Relaxed structures: I41/amd Sn(101) on P63/mmc V2GaC(10-10)

4 cells of Sn(101) on 2 of V2GaC(10-10), with [010] along [1-210]; the film is strained by −0.2% and −4.1% in the plane and +2.8% along its normal. The learned potential PET-MAD placed the film on the substrate, for up to three pairs of terminations. DFT then relaxed up to 6 Å on each side of the interface, with the rest of the substrate held and the rest of the film rigid, and the same atoms of each slab alone.

The interface (C20Ga20Sn40V40), relaxed in r2SCAN+rVV10:
120
Lattice="5.8241 0 0 0 12.7579 0 0 0 40.32" pbc="T T F"
Ga 0.003 9.562 6.972
Ga 2.915 9.562 6.972
V 1.462 7.502 7.781
V 4.374 7.502 7.781
V 1.461 11.629 7.781
V 4.373 11.629 7.781
C 0.003 0.096 8.293
C 2.916 0.096 8.293
C 0.004 6.276 8.294
C 2.916 6.276 8.294
V 1.46 1.083 9.229
V 4.372 1.083 9.229
V 1.459 5.29 9.23
V 4.372 5.29 9.23
Ga 1.458 9.568 9.339
Ga 4.37 9.568 9.339
Ga 0.005 3.188 9.924
Ga 2.917 3.188 9.924
V 0.001 7.467 10.074
V 2.913 7.467 10.074
V 0.003 11.669 10.075
V 2.915 11.669 10.075
C 1.458 0.045 10.911
C 4.37 0.045 10.911
C 1.457 6.334 10.909
C 4.369 6.334 10.909
Ga 0.001 9.567 11.74
Ga 2.913 9.567 11.74
V 0.001 1.126 11.752
V 2.913 1.126 11.752
V 0.001 5.253 11.751
V 2.913 5.253 11.751
Ga 1.457 3.189 12.536
Ga 4.369 3.189 12.536
V 1.456 7.469 12.561
V 4.368 7.469 12.561
V 1.458 11.668 12.559
V 4.37 11.668 12.559
C 0 0 13.399
C 2.912 0 13.399
C 0 6.379 13.399
C 2.912 6.379 13.399
Ga 1.483 9.572 14.234
Ga 4.343 9.572 14.232
V 1.454 1.102 14.257
V 4.37 1.102 14.258
V 1.454 5.28 14.253
V 4.369 5.28 14.253
Ga 2.912 3.195 15.038
Ga 5.823 3.195 15.056
V 0 7.479 15.062
V 2.912 7.484 15.081
V 0.001 11.665 15.074
V 2.913 11.662 15.08
C 1.453 6.403 15.932
C 4.37 6.404 15.934
C 1.456 12.741 15.941
C 4.371 12.738 15.944
Ga 5.822 9.573 16.587
V 0.001 1.101 16.767
V 2.913 1.096 16.759
V 2.912 5.302 16.761
V 5.823 5.296 16.776
Ga 2.91 9.581 16.803
Ga 1.471 3.195 17.518
Ga 4.354 3.194 17.519
V 1.425 7.501 17.63
V 4.394 7.504 17.63
V 1.432 11.654 17.639
V 4.399 11.652 17.637
C 2.908 6.426 18.462
C 5.82 6.439 18.507
C 0.001 12.723 18.503
C 2.92 12.69 18.461
V 1.47 1.062 19.25
V 4.362 1.062 19.248
V 1.442 5.319 19.243
V 4.373 5.321 19.243
Sn 0.035 9.496 19.267
Ga 5.822 3.177 19.809
Ga 2.909 3.255 19.873
Sn 2.925 8.332 19.982
Sn 2.792 11.421 20.476
Sn 2.902 5.917 21.585
Sn 0.005 0.856 21.662
Sn 5.815 5.144 21.773
Sn 2.919 1.403 21.894
Sn 5.552 10.706 21.906
Sn 5.808 2.921 23.876
Sn 5.81 9.159 24.331
Sn 2.897 12.303 24.273
Sn 2.895 5.941 24.434
Sn 2.893 3.02 24.718
Sn 5.806 6.261 24.805
Sn 2.897 9.418 24.828
Sn 5.807 12.671 24.854
Sn 2.894 1.061 27.068
Sn 5.806 4.251 27.068
Sn 2.894 7.44 27.068
Sn 5.806 10.63 27.068
Sn 5.805 1.304 27.65
Sn 2.893 4.493 27.65
Sn 5.805 7.683 27.65
Sn 2.893 10.872 27.65
Sn 2.89 2.541 29.937
Sn 5.802 5.73 29.937
Sn 2.89 8.919 29.937
Sn 5.802 12.109 29.937
Sn 5.802 2.787 30.537
Sn 2.89 5.976 30.537
Sn 5.802 9.165 30.537
Sn 2.89 12.355 30.537
Sn 5.813 0.544 32.759
Sn 2.901 3.734 32.759
Sn 5.813 6.923 32.759
Sn 2.901 10.113 32.759
Sn 2.899 0.372 33.453
Sn 5.811 3.562 33.453
Sn 2.899 6.752 33.453
Sn 5.811 9.941 33.453

The strained slab of I41/amd Sn(101) alone (Sn40), relaxed in r2SCAN+rVV10:
40
Lattice="5.8241 0 0 0 12.7579 0 0 0 25.6" pbc="T T F"
Sn 5.804 2.177 6.614
Sn 2.892 5.285 6.608
Sn 5.802 8.48 6.617
Sn 2.888 11.737 6.626
Sn 2.892 1.972 7.4
Sn 5.804 5.176 7.406
Sn 2.89 8.309 7.414
Sn 5.8 11.494 7.409
Sn 5.804 2.764 9.538
Sn 2.892 5.946 9.529
Sn 5.802 9.14 9.538
Sn 2.888 12.335 9.549
Sn 2.892 3.051 10.251
Sn 5.804 6.242 10.256
Sn 2.89 9.435 10.255
Sn 5.801 12.627 10.253
Sn 2.891 1.112 12.516
Sn 5.803 4.301 12.516
Sn 2.891 7.491 12.516
Sn 5.803 10.681 12.516
Sn 5.802 1.354 13.099
Sn 2.89 4.544 13.099
Sn 5.802 7.733 13.099
Sn 2.89 10.923 13.099
Sn 2.887 2.591 15.386
Sn 5.799 5.781 15.386
Sn 2.887 8.97 15.386
Sn 5.799 12.16 15.386
Sn 5.799 2.837 15.985
Sn 2.887 6.027 15.985
Sn 5.799 9.216 15.985
Sn 2.887 12.406 15.985
Sn 5.81 0.595 18.207
Sn 2.898 3.784 18.207
Sn 5.81 6.974 18.207
Sn 2.898 10.163 18.207
Sn 2.897 0.423 18.901
Sn 5.808 3.613 18.901
Sn 2.897 6.802 18.901
Sn 5.808 9.992 18.901
